Relaxed surfaces of PtS (P6222)

Miller indices refer to the conventional cell with roughly a = 3.5 Å, c = 9.2 Å. A slab's termination, or an adsorbate's site, needn't be the most stable one. Unless it was free, the lattice is the bulk crystal's, which may come from another functional.

A (11-20) slab (18 Pt and 18 S atoms), relaxed in r2SCAN:
36
Lattice="6.1894 0 0 0 9.268 0 0 0 24.9404" pbc="T T F"
S 2.845 0.685 7.1
S 2.459 3.614 7.658
Pt 4.306 2.312 7.9
S 4.03 6.568 7.9
Pt 4.395 8.782 8.276
Pt 1.314 1.774 8.521
Pt 5.289 4.746 8.649
Pt 2.858 5.059 9.445
S 0.123 9.24 9.509
S 6.147 3.018 9.936
S 0.696 5.824 9.963
Pt 4.644 1.489 10.625
Pt 1.587 7.787 10.607
S 3.068 3.029 11.522
S 3.225 6.273 11.487
S 3.157 9.248 11.505
Pt 0.233 4.494 11.785
Pt 4.773 7.721 12.359
Pt 1.708 1.441 12.581
Pt 3.326 4.66 13.188
S 0.084 9.169 13.389
S 0.179 2.913 13.514
S 6.149 6.115 13.455
Pt 4.744 1.405 14.286
Pt 1.543 7.653 14.306
S 3.792 3.318 14.985
S 3.033 6.134 15.098
S 3.149 9.211 15.333
Pt 5.876 4.296 15.525
Pt 2.147 4.35 16.314
Pt 4.446 7.543 16.322
Pt 1.445 1.169 16.465
Pt 1.238 6.786 17.01
S 0.523 2.981 17.288
S 5.486 5.783 17.306
S 0.171 8.765 17.438

A (11-20) slab (18 Pt and 18 S atoms), relaxed in r2SCAN with the first 18 atoms held:
36
Lattice="6.1894 0 0 0 9.268 0 0 0 25.8338" pbc="T T F"
S 3.095 0 10.683
S 3.095 3.089 10.683
Pt 0 4.634 10.683
S 3.095 6.179 10.683
Pt 1.547 1.545 11.577
Pt 4.642 7.723 11.577
S 0 0 12.47
S 0 3.089 12.47
Pt 3.095 4.634 12.47
S 0 6.179 12.47
Pt 4.642 1.545 13.364
Pt 1.547 7.723 13.364
S 3.095 0 14.257
S 3.095 3.089 14.257
Pt 0 4.634 14.257
S 3.095 6.179 14.257
Pt 1.547 1.545 15.15
Pt 4.642 7.723 15.15
Pt 1.984 4.753 7.956
S 0.349 0.323 8.59
S 0.371 6.086 8.816
Pt 1.591 2.281 8.853
S 5.738 3.244 8.87
Pt 4.238 5.363 8.933
Pt 4.557 1.511 9.674
Pt 1.567 7.841 9.662
S 6.114 3 16.014
Pt 2.988 4.503 16.055
S 6.064 6.167 16.106
S 0.118 9.239 16.201
Pt 4.517 1.292 16.923
Pt 1.486 7.607 17.144
S 2.687 2.54 17.188
Pt 4.679 7.06 17.77
S 2.781 5.873 17.902
S 3.318 8.863 18.216

A (11-22) slab (21 Pt and 21 S atoms), relaxed in r2SCAN:
42
Lattice="6.1894 0 0 0 9.933 0 0 0 25.334" pbc="T T F"
S 5.532 2.803 7.068
S 3.31 9.144 7.391
Pt 3.937 1.356 7.767
Pt 4.715 7.377 8.012
S 0.264 5.725 8.078
Pt 3.941 4.109 8.197
Pt 1.686 0.298 8.789
S 2.324 2.57 8.934
Pt 0.111 3.601 9.207
S 0.039 8.616 9.155
Pt 1.588 6.884 9.593
S 3.16 5.219 10.035
S 0.027 1.499 10.452
Pt 4.649 9.775 10.558
S 3.143 8.037 10.96
Pt 2.957 3.097 11.078
Pt 4.738 6.286 11.296
S 0.091 4.474 11.523
S 3.166 0.963 12.011
Pt 1.618 9.149 12.354
Pt 0.012 2.395 12.667
S 0.136 7.362 12.667
Pt 1.618 5.574 12.98
S 3.166 3.828 13.323
S 0.091 0.317 13.811
Pt 4.738 8.437 14.038
Pt 2.957 1.693 14.256
S 3.143 6.686 14.374
Pt 4.649 4.948 14.776
S 0.027 3.291 14.882
S 3.16 9.504 15.3
Pt 1.588 7.84 15.741
Pt 0.111 1.19 16.128
S 0.039 6.108 16.179
S 2.324 2.221 16.4
Pt 1.686 4.493 16.545
Pt 3.941 0.682 17.137
Pt 4.715 7.347 17.322
S 0.264 8.998 17.256
Pt 3.937 3.434 17.567
S 3.31 5.58 17.943
S 5.532 1.988 18.266

A (10-12) slab (30 Pt and 30 S atoms), relaxed in r2SCAN with the first 24 atoms held:
60
Lattice="7.1469 0 0 0 11.1447 0 0 0 26.6589" pbc="T T F"
S 1.787 5.989 11.399
S 5.36 5.989 11.399
Pt 2.68 3.845 11.828
Pt 6.254 3.845 11.828
S 0 1.701 12.257
S 3.573 1.701 12.257
Pt 0 7.273 12.257
Pt 3.573 7.273 12.257
Pt 2.68 10.702 12.686
Pt 6.254 10.702 12.686
S 1.787 8.558 13.115
S 5.36 8.558 13.115
S 0 4.27 13.973
S 3.573 4.27 13.973
Pt 0.893 2.126 14.402
Pt 4.467 2.126 14.402
Pt 1.787 5.554 14.831
Pt 5.36 5.554 14.831
S 1.787 11.127 14.831
S 5.36 11.127 14.831
Pt 0.893 8.983 15.26
Pt 4.467 8.983 15.26
S 0 6.839 15.689
S 3.573 6.839 15.689
S 0.731 1.225 6.625
S 4.658 4.617 6.959
Pt 6.355 2.942 7.111
S 0.856 4.556 7.082
S 4.906 1.007 7.62
Pt 2.53 1.171 7.942
Pt 2.828 3.821 8.136
Pt 6.889 10.975 8.068
S 4.058 7.748 8.488
S 0.45 7.772 8.46
Pt 4.817 5.539 9.12
Pt 0.879 5.588 9.155
Pt 2.179 8.923 9.491
Pt 5.746 8.95 9.495
S 5.451 3.362 9.762
Pt 4.379 1.291 9.948
S 1.515 3.374 9.943
Pt 0.847 1.179 10.143
S 3.84 10.215 10.467
S 0.319 10.12 10.56
S 2.267 2.717 16.506
S 5.821 2.713 16.498
Pt 3.014 0.552 16.703
Pt 6.592 0.555 16.699
S 0.1 8.993 17.638
S 3.673 8.992 17.638
Pt 0.583 3.701 17.697
Pt 4.154 3.7 17.705
Pt 3.121 6.776 17.882
Pt 6.698 6.777 17.882
Pt 1.83 10.19 18.534
Pt 5.405 10.191 18.531
S 2.383 4.788 18.732
S 5.962 4.788 18.729
S 0.049 0.521 19.007
S 3.623 0.52 19.008

A (20-23) slab (48 Pt and 48 S atoms), relaxed in r2SCAN with the first 30 atoms held:
96
Lattice="3.5735 0 0 0 41.4621 0 0 0 25.2881" pbc="T T F"
Pt 2.68 0.678 11.261
Pt 0.893 14.499 11.261
Pt 1.787 17.954 11.261
Pt 0.893 21.41 11.261
Pt 2.68 35.23 11.261
Pt 0 38.685 11.261
S 0 5.515 11.952
S 1.787 12.425 11.952
S 0 19.335 11.952
S 1.787 26.246 11.952
S 0 33.156 11.952
S 1.787 40.067 11.952
Pt 0.893 3.441 12.644
Pt 1.787 6.896 12.644
Pt 0.893 10.351 12.644
Pt 2.68 24.172 12.644
Pt 0 27.627 12.644
Pt 2.68 31.082 12.644
S 1.787 1.367 13.336
S 0 8.277 13.336
S 1.787 15.187 13.336
S 0 22.098 13.336
S 1.787 29.008 13.336
S 0 35.918 13.336
Pt 2.68 13.113 14.028
Pt 0 16.568 14.028
Pt 2.68 20.024 14.028
Pt 0.893 33.844 14.028
Pt 1.787 37.299 14.028
Pt 0.893 40.755 14.028
S 2.552 3.707 6.843
S 2.317 17.612 7.144
S 2.47 12.163 7.304
Pt 0.758 13.723 7.52
S 2.954 31.525 7.567
S 2.29 39.112 7.582
Pt 0.742 4.784 7.829
S 1.021 23.889 7.843
Pt 0.533 18.775 7.99
Pt 2.547 15.632 8.298
Pt 0.522 40.449 8.305
Pt 2.809 22.414 8.364
Pt 2.183 37.015 8.412
Pt 0.272 33.407 8.548
Pt 1.645 2.498 8.588
S 1.17 27.248 8.571
S 1.009 20.923 8.942
S 2.307 0.318 8.979
S 1.791 6.812 9.003
Pt 1.186 30.891 8.978
S 2.076 34.754 9.048
Pt 2.954 28.532 9.123
S 3.248 13.858 9.515
Pt 3.557 8.216 9.688
Pt 2.341 11.828 9.708
Pt 1.348 25.297 9.71
Pt 2.638 4.757 9.96
S 1.73 9.62 10.351
S 2.947 30.425 10.423
S 0.078 16.642 10.5
S 0.195 2.663 10.594
S 1.909 37.33 10.596
S 1.947 23.354 10.745
S 0.16 11.169 14.543
S 1.981 31.86 14.694
S 0.122 38.654 14.692
S 1.865 17.881 14.788
S 1.16 4.097 14.865
S 3.516 24.903 14.937
Pt 0.851 29.766 15.328
Pt 3.135 9.226 15.578
Pt 0.554 22.695 15.58
Pt 1.771 26.307 15.6
S 1.462 20.665 15.773
Pt 1.168 5.991 16.165
S 0.289 41.231 16.24
Pt 2.973 3.632 16.311
S 2.796 13.6 16.346
S 0.005 27.71 16.285
S 0.52 34.204 16.309
Pt 2.059 1.116 16.74
S 2.957 7.275 16.717
Pt 3.432 32.024 16.7
Pt 1.022 12.109 16.924
Pt 0.396 38.969 16.876
Pt 0.76 18.891 16.99
Pt 2.309 35.536 16.984
Pt 2.32 15.748 17.298
S 2.808 10.633 17.445
Pt 2.529 29.739 17.459
S 1.167 2.998 17.721
S 0.504 36.873 17.707
Pt 2.545 20.8 17.768
S 0.683 22.36 17.984
S 0.53 16.911 18.144
S 0.765 30.816 18.445
